Relaxed point defects in LaC3N4B7 (P63/m)

Each is one defect in a periodic cell, named by the atoms that it adds and removes. Nearby atoms may have rearranged, and its site needn't be the most stable one. Unless it was free, the lattice is the bulk crystal's, which may come from another functional.

One N vacancy (B42C18La6N23, net moment 1 μB), relaxed in r2SCAN:
89
Lattice="6.8536 0 -9.3895 -3.4268 5.9354 -9.3895 0 0 28.1684" pbc="T T T"
C 2.969 4.507 -11.798
N 0.5 5.367 -11.781
B 1.937 5.643 -11.772
B 4.893 2.309 -11.694
La -3.181 5.841 -9.36
La 3.478 5.803 -9.427
B 5.838 1.138 -7.103
N 4.86 2.248 -7.058
B 0.97 2.835 -7.05
B 0.371 5.28 -7.06
C 1.829 5.642 -7.069
B 3.411 1.959 -7.042
N 2.417 3.07 -7.042
N -0.049 3.915 -7.039
B 2.861 4.46 -7.015
C -2.396 4.794 -6.972
C 1.517 0.313 -2.436
B 3.011 0.587 -2.409
N 3.454 1.991 -2.373
B 2.459 3.075 -2.367
C 2.967 4.507 -2.365
B -2.373 4.785 -2.386
C 5.876 1.155 -2.307
B 0.521 1.479 -2.33
B 4.891 2.308 -2.337
N 1.001 2.862 -2.34
N -1.418 3.68 -2.335
B 0.029 3.969 -2.321
N 0.502 5.367 -2.302
B 1.936 5.641 -2.279
B 5.771 1.147 2.304
C 0.526 1.42 2.292
B 0.94 2.873 2.311
N 2.401 3.084 2.35
N -0.054 3.947 2.327
B 0.394 5.35 2.308
C 1.891 5.62 2.28
B 1.636 0.308 2.365
B 3.364 2.033 2.377
N 4.792 2.24 2.375
B -1.492 3.626 2.362
B 2.898 4.475 2.367
C -2.491 4.784 2.404
La 0.087 0.147 4.655
La 6.721 0.125 4.727
B 2.46 3.077 7.05
N -1.42 3.682 7.037
B 0.028 3.97 7.048
C 2.967 4.507 7.028
B -2.375 4.785 6.981
C 1.52 0.311 7.068
B 3.013 0.588 7.087
C 5.878 1.156 7.142
B 0.519 1.481 7.083
N 3.456 1.992 7.08
B 4.891 2.313 7.099
N 1 2.861 7.056
N 0.5 5.368 7.056
B 1.938 5.64 7.121
La -3.227 5.838 9.381
N 2.899 0.564 11.727
B 5.792 1.137 11.673
C 0.428 1.431 11.71
B 3.378 1.96 11.735
N 4.829 2.237 11.737
B 0.961 2.864 11.731
N 2.427 3.081 11.746
B 0.426 5.349 11.741
C 1.925 5.624 11.712
B 1.459 0.293 11.756
B -1.479 3.63 11.799
N -0.04 3.942 11.758
B 2.928 4.47 11.768
C -2.46 4.78 11.834
La 6.647 0.121 14.119
C 1.518 0.313 16.377
B 3.014 0.587 16.411
N 3.455 1.991 16.425
N 1.001 2.862 16.41
B 2.461 3.078 16.388
N -1.42 3.682 16.422
B 0.027 3.973 16.404
B -2.378 4.788 16.359
C 5.877 1.155 16.521
B 0.522 1.484 16.453
N 2.928 0.566 21.14
C 0.452 1.416 21.115
B 1.492 0.291 21.194
B -1.487 3.592 21.161
